Relaxed structures from a DFT study of these cases:
- an inhibitor layer of chlorotrimethylsilane (bound by SiMe3Cl → SiC3H9* + Cl*) on bare Mo(110)
- a full inhibitor layer of chlorotrimethylsilane (bound by SiMe3Cl → SiC3H9* + Cl*) on bare Mo(110)

They can include metastable forms and reference structures, such as a clean host or a free molecule. Learned potentials proposed many of the starting structures, and made any amorphous part.

A slab (C6Cl2H18Mo88Si2), relaxed in r2SCAN+rVV10 with the first 44 atoms held:
116
Lattice="12.9631 0 0 -6.1003 11.8623 0 0 0 22.5" pbc="T T F"
Mo 6.482 0 6
Mo 9.15 0.539 6
Mo 11.819 1.078 6
Mo 1.525 1.618 6
Mo 4.194 2.157 6
Mo 6.863 2.696 6
Mo 9.532 3.235 6
Mo -0.762 3.774 6
Mo 1.906 4.314 6
Mo 4.575 4.853 6
Mo 7.244 5.392 6
Mo -3.05 5.931 6
Mo -0.381 6.47 6
Mo 2.288 7.01 6
Mo 4.957 7.549 6
Mo 7.625 8.088 6
Mo -2.669 8.627 6
Mo 0 9.166 6
Mo 2.669 9.706 6
Mo 5.338 10.245 6
Mo -4.957 10.784 6
Mo -2.288 11.323 6
Mo 0 0 8.223
Mo 2.669 0.539 8.223
Mo 5.338 1.078 8.223
Mo 8.007 1.618 8.223
Mo 10.676 2.157 8.223
Mo 0.381 2.696 8.223
Mo 3.05 3.235 8.223
Mo 5.719 3.774 8.223
Mo 8.388 4.314 8.223
Mo -1.906 4.853 8.223
Mo 0.763 5.392 8.223
Mo 3.431 5.931 8.223
Mo 6.1 6.47 8.223
Mo 8.769 7.01 8.223
Mo -1.525 7.549 8.223
Mo 1.144 8.088 8.223
Mo 3.813 8.627 8.223
Mo 6.482 9.166 8.223
Mo -3.813 9.706 8.223
Mo -1.144 10.245 8.223
Mo 1.525 10.784 8.223
Mo 4.194 11.323 8.223
Mo 6.862 2.712 10.447
Mo 1.904 4.309 10.44
Mo 0.002 9.172 10.441
Mo -4.956 10.768 10.447
Mo 6.492 0.002 10.473
Mo 9.152 0.549 10.466
Mo 11.818 1.07 10.465
Mo 1.515 1.616 10.473
Mo 4.196 2.153 10.452
Mo 9.521 3.247 10.451
Mo -0.766 3.766 10.462
Mo 4.587 4.858 10.464
Mo 7.247 5.407 10.474
Mo 9.911 5.931 10.469
Mo -0.389 6.464 10.452
Mo 2.296 7.016 10.452
Mo 4.959 7.55 10.468
Mo 7.622 8.073 10.474
Mo -2.68 8.622 10.464
Mo 2.672 9.714 10.462
Mo 5.348 10.234 10.451
Mo -2.29 11.328 10.451
Mo 2.692 0.542 12.584
Mo 5.315 1.075 12.583
Mo 8.065 1.635 12.626
Mo 10.708 2.173 12.606
Mo 0.452 2.74 12.624
Mo 3.043 3.228 12.597
Mo 5.72 3.748 12.564
Mo 8.399 4.292 12.61
Mo 0.781 5.396 12.572
Mo 3.402 5.884 12.562
Mo -1.496 7.596 12.562
Mo 1.125 8.084 12.573
Mo 6.471 9.19 12.61
Mo -3.813 9.732 12.563
Mo -1.136 10.252 12.597
Mo 1.454 10.74 12.624
Mo 4.161 11.308 12.607
Mo 6.806 11.846 12.625
Mo -1.89 4.853 12.679
Mo 6.092 6.464 12.705
Mo 8.777 7.017 12.704
Mo 3.796 8.627 12.679
H -0.84 4.785 14.53
H 2.744 8.693 14.529
Cl 8.668 0.02 14.563
Cl -0.66 1.594 14.563
H 6.094 5.554 14.641
H 8.764 7.923 14.646
Si 9.475 5.337 14.798
Si 5.395 8.145 14.797
C -1.66 4.992 15.275
C 5.706 6.337 15.348
C 9.168 7.145 15.349
C 3.564 8.484 15.273
H 4.784 5.907 15.741
H -2.868 7.581 15.727
H -1.276 5.846 15.836
H 3.181 7.627 15.831
H 8.927 3.202 15.942
H -1.648 4.097 15.9
H 7.475 4.196 15.893
H 7.392 9.283 15.899
H 3.551 9.377 15.901
H 5.941 10.278 15.944
C 8.555 4.225 16.034
C 6.312 9.255 16.036
H 6.463 6.343 16.135
H 8.424 7.139 16.149
H 8.762 4.577 17.051
H 6.101 8.902 17.053
